Relaxed crystal structures

Sr2GaTaO6 (I4/m), relaxed in r2SCAN:
{"group": "I4/m", "cell": {"a": 5.561, "c": 7.927}, "sites": [["Sr", "4d", 0, 0.5, 0.25], ["Ga", "2a", 0, 0, 0], ["Ta", "2b", 0, 0, 0.5], ["O", "4e", 0, 0, 0.2502], ["O", "8h", 0.2777, 0.2222, 0]]}

Sr2GaNbO6 (I4/m), relaxed in r2SCAN:
{"group": "I4/m", "cell": {"a": 5.562, "c": 7.928}, "sites": [["Sr", "4d", 0, 0.5, 0.25], ["Ga", "2a", 0, 0, 0], ["Nb", "2b", 0, 0, 0.5], ["O", "4e", 0, 0, 0.2501], ["O", "8h", 0.2779, 0.2218, 0]]}

SrLaGaTiO6 (R3), relaxed in r2SCAN:
{"group": "R3", "cell": {"a": 5.523, "c": 13.422}, "sites": [["La", "3a", 0, 0, 0.25], ["Sr", "3a", 0, 0, 0.751], ["Ga", "3a", 0, 0, 0.001], ["Ti", "3a", 0, 0, 0.5002], ["O", "9b", 0.5525, 0.9977, 0.2515], ["O", "9b", 0.4605, 0.0016, 0.7524]]}

Ca2GaNbO6 (P21/c), relaxed in r2SCAN:
{"group": "P2_1/n", "cell": {"a": 5.402, "b": 5.518, "c": 7.694, "beta": 90.18}, "sites": [["Ca", "4e", 0.9895, 0.0459, 0.2514], ["Ga", "2b", 0.5, 0, 0], ["Nb", "2c", 0, 0.5, 0], ["O", "4e", 0.0837, 0.4769, 0.2504], ["O", "4e", 0.7062, 0.2929, 0.0429], ["O", "4e", 0.794, 0.7918, 0.0447]]}

Sr3PbGa2Ta2O12 (R-3), relaxed in r2SCAN:
{"group": "R-3", "cell": {"a": 11.185, "c": 13.653}, "sites": [["Pb", "6c", 0, 0, 0.2501], ["Sr", "18f", 0.4998, 0.0002, 0.2498], ["Ga", "3a", 0, 0, 0], ["Ga", "9e", 0.5, 0, 0], ["Ta", "3b", 0, 0, 0.5], ["Ta", "9d", 0.5, 0, 0.5], ["O", "18f", 0.2362, 0.0001, 0.2502], ["O", "18f", 0.7337, 0.0001, 0.2498], ["O", "18f", 0.2341, 0.4991, 0.249], ["O", "18f", 0.7356, 0.5012, 0.2511]]}

Ca4Ga2PaTaO12 (P-1), relaxed in r2SCAN:
{"group": "P-1", "cell": {"a": 5.476, "b": 5.626, "c": 7.903, "alpha": 89.38, "beta": 90.55, "gamma": 89.82}, "sites": [["Ca", "2i", 0.987, 0.0515, 0.2381], ["Ca", "2i", 0.5131, 0.5473, 0.2342], ["Ga", "1d", 0.5, 0, 0], ["Ga", "1g", 0, 0.5, 0.5], ["Ta", "1c", 0, 0.5, 0], ["Pa", "1f", 0.5, 0, 0.5], ["O", "2i", 0.0948, 0.4686, 0.2432], ["O", "2i", 0.7111, 0.293, 0.046], ["O", "2i", 0.7949, 0.7866, 0.0474], ["O", "2i", 0.4064, 0.9688, 0.2335], ["O", "2i", 0.8193, 0.7926, 0.4475], ["O", "2i", 0.7083, 0.3134, 0.445]]}

BaSr3Ga2Nb2O12 (P4/nmm), relaxed in r2SCAN:
{"group": "P4/nmm", "origin": 2, "cell": {"a": 5.611, "c": 15.876}, "sites": [["Ba", "2a", 0.75, 0.25, 0], ["Sr", "4f", 0.75, 0.25, 0.2527], ["Sr", "2b", 0.75, 0.25, 0.5], ["Ga", "2c", 0.25, 0.25, 0.1278], ["Nb", "2c", 0.25, 0.25, 0.3759], ["Ga", "2c", 0.25, 0.25, 0.6235], ["Nb", "2c", 0.25, 0.25, 0.8708], ["O", "2c", 0.25, 0.25, 0.9983], ["O", "2c", 0.25, 0.25, 0.252], ["O", "2c", 0.25, 0.25, 0.5003], ["O", "2c", 0.25, 0.25, 0.7473], ["O", "8j", 0.5001, 0.5001, 0.13], ["O", "8j", 0.4999, 0.4999, 0.3762]]}

BaSr3Ga2Nb2O12 (P42/mcm), relaxed in r2SCAN:
{"group": "P4_2/mcm", "cell": {"a": 7.937, "c": 7.933}, "sites": [["Ba", "2b", 0, 0, 0.25], ["Sr", "2d", 0.5, 0.5, 0.25], ["Sr", "4e", 0, 0.5, 0.25], ["Ga", "4i", 0.2508, 0.2508, 0], ["Nb", "4j", 0.2535, 0.2535, 0.5], ["O", "8o", 0.2538, 0.2538, 0.2501], ["O", "8n", 0.2563, 0.999, 0], ["O", "8n", 0.2523, 0.4992, 0]]}

BaSr3Ga2Nb2O12 (Ibam), relaxed in r2SCAN:
{"group": "Ibam", "cell": {"a": 7.935, "b": 15.875, "c": 7.934}, "sites": [["Ba", "4a", 0, 0, 0.25], ["Sr", "4b", 0.5, 0, 0.25], ["Sr", "8g", 0, 0.2496, 0.25], ["Ga", "8j", 0.2494, 0.3746, 0], ["Nb", "8j", 0.2462, 0.6268, 0], ["O", "8j", 0.0014, 0.1273, 0], ["O", "8j", 0.0011, 0.3728, 0], ["O", "8j", 0.2422, 0.5005, 0], ["O", "8j", 0.2485, 0.7504, 0], ["O", "16k", 0.246, 0.3731, 0.2501]]}
